Relaxed surfaces of BiSbO3 (Pna21)

Miller indices refer to the conventional cell with roughly a = 5.5 Å, b = 12.6 Å, c = 5.0 Å. A slab's termination, or an adsorbate's site, needn't be the most stable one. Unless it was free, the lattice is the bulk crystal's, which may come from another functional.

A (011) slab (12 Bi, 36 O and 12 Sb atoms), relaxed in r2SCAN with the first 20 atoms held:
60
Lattice="5.5428 0 0 0 13.6308 0 0 0 26.9598" pbc="T T F"
Bi 3.136 6.352 11.926
Bi 5.179 13.167 11.926
O 5.012 5.301 12.209
O 3.302 12.116 12.209
Bi 2.407 2.465 13.096
Bi 0.364 9.281 13.096
O 2.204 4.926 13.209
O 0.568 11.742 13.209
O 1.447 0.524 13.369
O 1.325 7.339 13.369
O 4.218 0.756 13.462
O 4.096 7.571 13.462
Sb 0.435 5.604 13.888
Sb 2.337 12.419 13.888
O 0.531 3.032 14.026
O 2.241 9.848 14.026
Sb 5.108 1.656 15.034
O 3.339 2.615 15.009
Sb 3.206 8.471 15.034
O 4.975 9.43 15.009
Bi 5.206 1.474 7.39
Bi 3.108 8.29 7.39
O 3.421 0.304 7.591
O 4.893 7.119 7.591
Bi 2.458 4.311 8.448
Bi 0.314 11.127 8.448
O 2.164 6.77 8.507
O 0.607 13.585 8.507
O 1.533 2.339 8.586
O 1.238 9.154 8.586
O 4.328 2.704 8.819
O 3.987 9.519 8.819
Sb 2.381 0.577 9.214
Sb 0.39 7.392 9.214
O 0.597 4.908 9.413
O 2.174 11.724 9.413
O 3.351 4.466 10.346
O 4.964 11.281 10.346
Sb 5.15 3.625 10.523
Sb 3.164 10.441 10.523
Bi 3.051 4.384 16.765
Bi 5.263 11.199 16.765
O 4.948 3.289 16.902
O 3.366 10.104 16.902
O 2.083 2.836 17.815
O 0.688 9.651 17.815
Bi 2.369 0.487 17.865
Bi 0.403 7.303 17.865
O 1.272 5.259 18.13
O 1.5 12.074 18.13
O 4.06 5.289 18.434
O 4.254 12.104 18.434
O 0.418 0.906 18.599
Sb 0.346 3.547 18.631
O 2.354 7.721 18.599
Sb 2.426 10.362 18.631
O 3.323 0.654 19.712
O 4.991 7.469 19.712
Sb 3.297 6.486 19.812
Sb 5.017 13.301 19.812

A (110) slab (12 Bi, 36 O and 12 Sb atoms), relaxed in r2SCAN:
60
Lattice="5.0572 0 0 0 13.8183 0 0 0 29.4804" pbc="T T F"
O 0.831 12.005 7.355
Bi 0.065 0.099 7.709
O 1.644 1.476 7.727
Bi 3.533 8.132 8.036
O 1.752 9.278 7.986
Sb 2.112 11.155 8.583
O 3.093 3.599 8.823
Sb 4.54 4.801 9.237
O 3.207 6.468 9.25
Sb 2.267 1.93 9.552
O 3.873 9.319 9.683
O 0.633 13.795 9.68
O 0.977 10.968 10.189
O 0.727 2.972 10.258
Sb 0.169 8.97 11.04
O 4.309 4.964 11.212
Bi 0.213 12.629 11.424
Bi 2.67 6.141 11.861
O 3.85 7.931 12.135
O 1.145 0.926 12.268
O 4.696 10.379 12.338
Bi 0.147 2.855 12.373
O 2.12 12.359 12.397
O 1.792 4.079 12.929
Bi 2.8 10.076 13.26
Sb 2.337 0.083 13.638
O 3.334 5.943 13.941
Sb 4.748 7.163 14.567
O 1.009 2.338 14.651
O 3.412 11.583 14.657
O 3.538 8.778 14.83
O 0.884 13.352 14.823
Sb 2.219 3.954 14.913
O 0.806 5.174 15.539
Sb 4.866 11.034 15.842
Bi 0.271 1.04 16.221
O 4.321 7.037 16.552
O 2.167 0.738 17.142
Bi 2.676 8.262 17.107
O 4.648 12.576 17.084
O 3.673 10.191 17.212
O 1.321 3.186 17.345
Bi 0.141 4.976 17.619
Bi 2.741 12.306 18.057
O 1.781 6.153 18.269
Sb 2.698 2.147 18.44
O 3.256 8.144 19.222
O 3.505 0.149 19.292
O 1.344 1.798 19.798
O 3.161 11.14 19.8
Sb 4.796 9.187 19.929
O 0.678 4.648 20.23
Sb 2.011 6.316 20.244
O 0.564 7.517 20.658
Sb 4.641 13.78 20.897
Bi 1.005 2.984 21.445
O 4.281 1.838 21.494
O 4.173 9.641 21.753
Bi 2.594 11.018 21.771
O 3.359 12.93 22.125

A (010) slab (4 Bi, 12 O and 4 Sb atoms), relaxed in r2SCAN:
20
Lattice="5.0572 0 0 0 5.5428 0 0 0 25.6854" pbc="T T F"
O 1.123 3.098 7.227
O 2.314 0.387 7.519
Bi 0.457 4.982 7.889
Sb 2.388 2.157 8.365
O 1.09 1.41 9.651
O 0.869 4.238 9.823
Sb 2.054 5.123 11.227
Bi 5.019 2.381 11.268
O 1.65 3.349 12.115
O 0.625 0.532 12.17
O 3.154 5.011 13.515
O 4.178 2.194 13.57
Bi 2.49 3.162 14.417
Sb 4.583 0.42 14.458
O 3.397 1.305 15.863
O 3.619 4.133 16.035
Sb 4.916 3.385 17.32
Bi 2.985 0.561 17.797
O 4.843 5.156 18.167
O 3.651 2.445 18.458
